Relaxed surfaces of HfTe (P-6m2)

Miller indices refer to the conventional cell with roughly a = 3.7 Å, c = 3.9 Å. A slab's termination, or an adsorbate's site, needn't be the most stable one. Unless it was free, the lattice is the bulk crystal's, which may come from another functional.

A (11-20) slab (8 Hf and 8 Te atoms), relaxed in r2SCAN:
16
Lattice="3.8506 0 0 0 6.4944 0 0 0 28.1234" pbc="T T F"
Te 1.925 4.168 7.137
Hf 0 6.067 8.075
Te 1.925 1.214 9.328
Hf 0 3.391 9.359
Hf 0 0.078 11.225
Te 1.925 4.402 11.269
Te 1.925 1.166 13.111
Hf 0 3.33 13.131
Hf 0 0.083 14.993
Te 1.925 4.413 15.012
Te 1.925 1.155 16.854
Hf 0 3.325 16.898
Hf 0 0.144 18.765
Te 1.925 4.461 18.796
Hf 0 2.82 20.049
Te 1.925 0.921 20.987

A (21-30) slab (13 Hf and 13 Te atoms), relaxed in r2SCAN with the first 10 atoms held:
26
Lattice="3.8506 0 0 0 9.9204 0 0 0 30.1371" pbc="T T F"
Hf 0 4.252 12.409
Te 1.925 2.126 12.818
Hf 0 7.795 13.637
Te 1.925 5.669 14.046
Hf 0 1.417 14.864
Te 1.925 9.212 15.273
Hf 0 4.96 16.091
Te 1.925 2.834 16.5
Hf 0 8.503 17.319
Te 1.925 6.377 17.728
Te 1.925 2.088 7.131
Te 1.925 7.878 7.835
Hf 0 0.149 8.253
Hf 0 2.94 9.159
Hf 0 7.227 9.989
Te 1.925 4.924 10.269
Hf 0 0.728 11.192
Te 1.925 8.547 11.632
Hf 0 2.096 18.539
Te 1.925 9.876 18.951
Hf 0 5.796 19.785
Te 1.925 3.599 20.18
Hf 0 9.066 20.944
Hf 0 2.107 21.666
Te 1.925 6.94 21.689
Te 1.925 0.471 22.974
